Relaxed structures: amorphous C46N30Si24 at 2.791 g/cm³

A learned potential made each cell by melting and quenching, and DFT then relaxed it at 0 K.

A cell of the glass, at a fixed density (C46N30Si24), relaxed in r2SCAN+rVV10:
100
Lattice="9.9321 0 0 0 9.9321 0 0 0 9.9321" pbc="T T T"
N 3.982 2.646 0.108
Si 1.054 4.848 0.074
N 0.761 0.36 0.199
Si 0.002 1.87 0.206
N 2.723 5.248 0.269
N 1.638 7.998 0.288
Si 4.666 9.196 0.335
N 3.299 0.142 0.747
C 7.105 3.549 0.652
C 5.984 4.318 0.877
C 9.035 6.417 1.001
C 7.517 8.219 1.084
C 6.027 0.184 1.209
C 5.925 1.562 1.346
C 4.751 2.413 1.269
Si 1.838 9.452 1.296
C 7.1 2.342 1.499
C 0.099 5.644 1.498
C 7.257 9.536 1.47
C 8.568 7.576 1.676
C 9.55 2.362 1.979
C 5.066 3.791 1.952
C 8.145 1.812 2.346
C 8.117 0.301 2.356
C 4.244 2.88 2.554
C 0.48 3 2.731
N 5.582 7.179 2.681
C 9.188 8.128 2.776
C 0.466 6.015 2.874
N 1.783 9.503 2.906
C 6.439 6.494 3.218
C 8.922 9.456 3.167
C 3.339 2.256 3.437
C 0.139 7.287 3.435
C 1.33 3.743 3.47
Si 2.885 0.397 3.803
C 1.067 5.146 3.781
N 7.32 5.911 3.817
N 4.482 9.63 3.782
C 2.523 3.215 4.143
Si 4.965 7.995 4.142
Si 7.856 2.403 4.257
C 9.476 0.017 4.366
C 0.596 7.764 4.687
C 9.179 1.299 4.848
Si 5.623 0.3 4.932
N 6.293 1.961 4.85
N 4.072 6.911 4.967
N 8.336 3.868 5.113
C 1.415 5.597 5.075
N 6.374 8.623 5.075
C 0.313 9.061 5.106
C 2.897 3.671 5.345
Si 7.408 5.307 5.415
N 2.224 0.531 5.456
C 1.306 6.902 5.524
C 2.009 4.65 6.003
N 5.853 4.777 5.951
C 9.417 1.585 6.2
Si 5.64 3.084 6.178
C 1.082 9.663 6.21
Si 4.565 6.051 6.267
N 4.792 0.501 6.401
C 3.773 3.094 6.399
Si 3.291 1.266 6.531
Si 9.274 3.379 6.473
N 8.096 6.543 6.577
Si 6.851 7.97 6.61
N 1.001 3.735 6.668
C 1.687 7.359 6.86
C 0.179 0.654 6.971
C 2.913 5.291 7.077
C 1.558 8.659 7.219
N 5.544 7.037 7.422
N 7.213 9.548 7.404
Si 5.898 0.688 7.66
N 6.342 2.387 7.671
C 3.358 3.981 7.712
N 8.478 4.096 7.84
C 2.051 6.329 7.883
Si 8.664 0.302 8.021
Si 1.786 3.002 8.038
Si 8.937 5.74 7.961
N 2.494 1.4 8.057
N 0.716 5.774 8.477
Si 7.526 3.018 8.792
N 9.2 8.73 8.755
N 4.919 0.259 8.912
Si 0.988 8.987 8.978
N 8.506 1.611 9.14
Si 5.615 6.72 9.114
C 8.411 7.812 9.122
Si 3.534 1.168 9.361
Si 3.908 4.231 9.421
N 0.93 3.184 9.53
C 8.391 6.464 9.606
Si 2.772 6.893 9.62
N 5.429 5.059 9.708
C 7.154 7.501 9.742
N 4.339 7.566 9.885

A cell of the glass, at a fixed density (C46N30Si24), relaxed in r2SCAN+rVV10:
100
Lattice="9.9321 0 0 0 9.9321 0 0 0 9.9321" pbc="T T T"
Si 7.946 2.231 0.096
Si 1.706 8.422 0.06
C 4.923 8.76 0.089
C 5.459 6.477 0.238
N 1.601 6.661 0.183
C 5.532 1.258 0.317
C 4.604 0.17 0.529
C 8.515 6.608 0.524
N 7.42 3.978 0.707
C 5.154 5.062 0.721
C 6.02 3.915 0.803
C 8.298 5.006 0.779
C 4.773 7.603 0.84
N 9.651 4.616 0.871
C 5.381 2.536 0.995
N 3.861 4.902 0.972
C 8.051 7.875 1.214
Si 8.982 9.568 1.177
C 3.468 0.397 1.3
Si 0.307 6.219 1.281
N 8.27 1.196 1.616
C 2.476 9.212 1.586
C 4.403 2.554 2.022
C 3.417 1.536 2.129
C 4.367 7.631 2.199
N 7.275 8.073 2.232
C 3.363 8.463 2.593
N 0.125 9.537 2.601
C 1.426 9.65 2.578
N 0.534 6.691 2.802
C 6.669 7.074 3.014
C 5.257 6.968 3.132
Si 7.881 1.86 3.187
C 4.595 3.318 3.241
C 2.633 1.49 3.295
N 8.463 3.326 3.535
C 2.141 0.155 3.809
N 6.229 1.522 3.844
C 7.526 6.334 3.826
C 3.126 8.936 3.922
C 2.502 2.643 4.049
C 3.425 3.668 3.965
Si 9.381 6.562 4.032
C 4.751 6.143 4.149
C 5.528 2.711 4.171
Si 9.585 9.533 4.298
C 3.379 5.912 4.532
N 8.396 0.79 4.718
C 6.984 5.42 4.766
Si 8.35 4.194 4.939
C 5.627 5.39 4.95
C 1.201 0.314 5.004
N 9.497 8.03 4.982
Si 3.076 7.604 5.067
C 3.372 4.538 5.195
N 9.655 5.312 5.187
Si 6.713 0.765 5.341
C 1.742 2.74 5.252
C 0.938 1.698 5.519
C 5.49 3.089 5.49
C 4.856 4.407 5.773
Si 9.21 1.731 6.103
C 2.118 3.897 6.131
N 1.576 9.369 6.167
N 6.705 9.243 6.284
N 8.461 3.201 6.389
Si 0.431 8.031 6.45
C 6.022 2.143 6.542
Si 0.743 5.183 6.509
N 4.062 7.826 6.507
N 1.566 6.745 6.636
Si 5.214 8.928 7.097
N 4.247 0.531 7.164
C 4.775 1.802 7.248
N 9.095 0.604 7.387
Si 2.581 0.018 7.465
Si 8.021 9.226 7.542
Si 4.744 4.585 7.592
Si 2.966 7.129 7.61
N 9.106 7.871 7.649
Si 7.261 3.178 7.667
N 4.186 2.858 7.895
Si 2.454 2.98 7.927
N 6.431 4.767 7.943
N 9.749 5.094 8.06
N 1.826 1.383 8.154
N 3.573 5.678 8.248
C 6.897 6.038 8.202
Si 8.684 6.418 8.5
N 2.526 8.565 8.504
Si 0.254 0.954 8.731
C 5.816 8.474 8.883
C 6.109 6.933 9.03
C 6.928 9.553 8.952
N 1.924 3.886 9.27
Si 0.244 3.955 9.332
N 9.539 2.373 9.376
C 6.732 0.875 9.521
Si 2.746 5.347 9.774
N 0.283 9.559 9.85

A cell of the glass, at a fixed density (C46N30Si24), relaxed in r2SCAN+rVV10:
100
Lattice="9.9321 0 0 0 9.9321 0 0 0 9.9321" pbc="T T T"
C 3.499 7.794 0.087
Si 9.133 6.882 0.155
C 2.465 5.47 0.318
Si 6.132 7.074 0.288
N 7.646 7.749 0.294
Si 6.241 2.169 0.411
C 1.927 9.76 0.414
C 4.709 8.18 0.573
C 5.19 9.594 0.745
Si 9.056 1.583 0.786
C 0.926 2.069 0.768
C 1.288 3.469 0.804
N 4.84 2.772 1.041
N 6.519 5.497 1.006
N 7.747 2.546 1.385
N 8.71 9.921 1.359
C 1.747 5.651 1.523
N 9.765 6.993 1.808
C 1.9 9.475 1.846
C 1.164 4.339 1.893
C 1.258 6.947 1.857
C 1.961 8.132 2.247
Si 5.038 0.253 2.608
Si 4.448 3.035 2.655
Si 6.53 5.212 2.794
Si 8.035 9.71 2.942
Si 7.226 2.45 3.028
N 3.869 1.434 3.133
N 6.639 0.81 3.179
Si 2.264 0.818 3.349
N 6.016 3.631 3.269
Si 8.855 7.02 3.313
N 7.508 8.119 3.361
N 8.121 5.477 3.485
N 4.618 8.736 3.503
Si 1.642 3.792 3.596
N 3.386 4.145 3.593
N 5.479 6.239 3.73
Si 3 8.149 3.844
N 1.288 2.123 3.99
N 8.528 2.83 4.082
N 9.246 0.182 4.183
Si 5.961 7.88 4.186
Si 4.14 5.458 4.52
N 0.147 7.428 4.514
N 2.089 9.46 4.544
Si 8.856 4.425 4.608
Si 9.649 1.757 4.744
N 0.673 4.722 4.691
N 2.847 6.65 4.779
Si 0.436 9.066 4.927
Si 1.179 6.249 5.294
N 5.931 8.438 5.852
C 6.158 2.715 6.078
C 4.904 3.324 6.107
N 8.372 4.451 6.244
C 4.867 4.825 6.258
C 4.879 0.627 6.429
C 4.867 9.171 6.447
C 6.16 1.344 6.473
C 7.155 3.75 6.728
N 0.471 9.354 6.714
C 9.608 1.814 6.767
C 3.804 2.75 6.77
N 8.345 7.689 6.808
C 3.753 1.337 6.947
C 6.195 4.884 7.006
N 0.694 6.253 6.988
C 0.523 0.621 7.289
Si 6.895 8.204 7.308
C 7.073 0.851 7.442
C 0.33 3.06 7.4
C 3.873 5.002 7.411
C 4.056 8.512 7.404
Si 9.603 4.876 7.492
Si 9.817 7.779 7.504
C 3.288 3.771 7.611
C 2.845 0.646 7.746
C 8.342 1.62 7.774
C 4.511 7.228 7.798
C 7.515 2.865 7.929
C 1.37 2.623 8.096
C 6.411 5.636 8.093
C 3.673 6.15 8.205
C 5.842 6.956 8.208
C 3.087 9.251 8.153
C 1.596 1.198 8.286
C 6.743 9.742 8.475
C 2.323 3.561 8.586
N 8.844 1.083 9.041
N 6.922 3.181 9.065
N 8.988 5.317 9.183
N 9.812 8.16 9.156
Si 7.308 4.846 9.506
C 3.169 6.408 9.499
C 2.661 8.887 9.47
Si 8.373 9.296 9.634
C 5.956 0.333 9.726
C 2.097 4.167 9.767
C 1.514 1.057 9.85

A cell of the glass, at a fixed density (C46N30Si24), relaxed in r2SCAN+rVV10:
100
Lattice="9.9321 0 0 0 9.9321 0 0 0 9.9321" pbc="T T T"
N 4.595 1.21 0.03
Si 6.283 0.828 0.196
Si 5.968 4.312 0.228
C 4.581 6.244 0.387
C 4.144 7.498 0.445
C 6.158 8.934 0.411
C 8.719 8.354 0.506
N 4.383 3.707 0.744
C 9.498 2.35 0.776
C 9.412 9.577 1.236
C 8.922 1.075 1.41
Si 8.224 5.574 1.395
C 3.154 7.887 1.427
N 7.439 1.161 1.484
Si 3.81 5.103 1.532
N 6.788 4.744 1.647
N 2.141 5.629 1.65
C 8.348 7.448 1.697
C 2.04 7.038 1.767
C 0.111 2.86 1.928
C 6.063 8.494 1.884
C 0.55 9.149 1.957
C 0.818 7.686 2.114
C 9.609 6.982 2.376
C 3.508 8.921 2.358
Si 1.037 4.476 2.49
C 7.175 7.884 2.525
C 9.51 5.541 2.712
C 4.933 8.843 2.711
C 9.431 1.758 2.811
C 1.269 0.032 2.915
Si 7.413 1.72 3.122
Si 6.02 4.195 3.111
N 4.486 5.102 3.08
C 2.6 9.66 3.239
N 6.053 2.569 3.395
C 0.589 1.09 3.603
N 2.025 4.088 3.856
C 7.14 7.555 3.902
C 5.042 8.719 4.133
N 7.009 4.904 4.314
Si 8.633 5.364 4.265
Si 3.425 5.034 4.414
C 3.031 0.126 4.538
N 7.572 0.559 4.505
N 8.27 7.069 4.592
C 6.002 7.841 4.677
C 1.095 1.588 4.813
C 4.177 9.411 5.019
Si 1.165 3.422 5.193
C 1.584 7.207 5.229
N 9.58 4.319 5.297
C 2.2 0.888 5.412
C 2.602 6.418 5.392
N 0.67 8.017 5.383
N 4.57 4.258 5.484
C 7.936 9.905 5.458
Si 6.207 4.675 5.774
C 5.799 7.449 6.038
Si 9.062 7.608 5.985
C 4.433 9.406 6.406
N 8.281 9.19 6.471
N 7.169 3.526 6.645
N 2.16 3.714 6.6
C 2.494 0.904 6.817
Si 8.742 4.298 6.785
C 6.22 6.215 6.85
C 5.21 8.336 6.891
Si 3.824 4.078 6.973
C 3.622 0.235 7.274
C 8.764 6.223 7.278
Si 2.441 6.53 7.4
C 7.417 6.688 7.647
N 3.879 5.675 7.713
Si 6.421 2.641 7.907
N 9.611 3.364 7.945
N 2.037 8.016 7.89
N 4.722 3.019 7.978
Si 1.343 3.884 8.101
C 5.156 6.253 8.052
Si 8.228 9.901 8.192
C 5.435 7.792 8.28
N 9.899 0.308 8.387
N 6.909 1.032 8.377
Si 1.475 1.213 8.427
N 1.335 5.539 8.362
C 6.978 7.606 8.524
Si 9.785 6.229 8.83
Si 1.046 8.835 8.892
N 2.124 2.737 9.119
Si 3.765 9.863 9.109
N 7.059 3.346 9.332
N 5.495 5.748 9.379
Si 3.843 2.66 9.484
Si 8.78 3.469 9.472
C 4.891 8.467 9.526
C 7.498 8.584 9.526
N 2.125 0.081 9.578
N 9.792 7.777 9.575
N 9.016 5.117 9.904

A cell of the glass, at a fixed density (C46N30Si24), relaxed in r2SCAN+rVV10:
100
Lattice="9.9321 0 0 0 9.9321 0 0 0 9.9321" pbc="T T T"
N 4.436 8.604 0.007
Si 4.916 0.313 0.237
N 7.056 3.238 0.221
C 6.91 7.454 0.338
C 0.545 8.074 0.482
C 0.822 9.573 0.476
C 9.69 5.183 0.551
C 6.755 0.132 0.879
C 9.51 0.373 0.868
N 7.466 6.248 0.89
C 7.292 8.628 0.887
C 8.871 6.352 1.042
N 3.695 1.163 1.104
N 3.814 6.127 1.123
C 9.385 7.607 1.258
Si 4.042 2.894 1.357
Si 4.104 7.738 1.525
Si 2.3 5.283 1.577
Si 2.342 0.265 1.695
N 0.478 4.545 1.681
Si 7.091 2.737 1.92
C 8.374 8.516 1.894
C 8.779 0.098 2.105
N 2.743 3.639 2.072
C 7.337 0.845 2.161
N 2.905 8.718 2.342
N 5.435 3.043 2.381
Si 1.256 3.041 2.557
N 5.375 7.628 2.598
N 1.398 1.303 2.726
Si 6.645 6.307 2.697
N 8.24 3.431 2.848
N 1.632 6.298 2.852
C 7.811 7.883 3.168
Si 0.343 5.278 3.351
Si 0.152 0.368 3.489
C 6.565 0.57 3.587
Si 2.136 7.776 3.572
Si 6.216 8.703 3.573
C 5.04 2.686 3.703
N 0.65 3.691 4.033
N 0.66 8.705 4.007
C 5.411 1.42 4.165
Si 9 2.996 4.242
N 3.991 4.876 4.205
Si 9.115 7.835 4.417
C 4.151 3.563 4.478
N 9.4 6.13 4.588
N 9.244 1.287 4.669
C 3.144 7.037 4.945
C 3.226 5.609 5.038
Si 7.857 0.413 5.214
C 4.583 0.851 5.219
N 5.608 8.562 5.185
C 3.397 2.965 5.523
N 8.183 3.723 5.588
C 4.572 9.416 5.553
N 8.267 8.675 5.719
Si 8.4 5.43 5.774
C 3.578 1.63 5.855
C 2.392 5.061 6.068
C 2.4 3.692 6.191
N 6.839 6.201 6.16
C 3.044 7.601 6.224
Si 6.767 7.925 6.26
C 3.526 8.91 6.36
N 7.336 1.181 6.687
C 2.77 1.136 6.906
Si 7.692 2.863 6.961
C 1.67 5.81 7.012
C 1.461 3.145 7.082
C 2.801 9.725 7.216
C 2.234 7.039 7.258
C 1.745 1.872 7.515
N 6.22 3.628 7.547
C 9.081 5.664 7.464
Si 6.366 5.352 7.595
C 0.398 3.852 7.694
N 6.296 8.611 7.779
C 0.538 5.324 7.904
Si 6.645 0.358 8.033
C 9.225 3.092 8.308
N 8.016 5.427 8.325
C 2.049 9.177 8.283
C 1.858 7.795 8.389
N 5.053 6.078 8.476
C 1.009 1.335 8.602
N 5.311 1.241 8.736
C 9.67 1.845 8.878
Si 5.703 2.928 9.033
Si 5.574 7.651 9.042
C 1.342 0.091 9.114
C 0.862 5.721 9.376
C 1.066 7.254 9.428
Si 3.834 5.295 9.542
C 7.583 0.593 9.642
Si 8.346 4.224 9.583
N 2.092 5.069 9.722
C 8.875 1.083 9.784
N 4.364 3.653 9.758
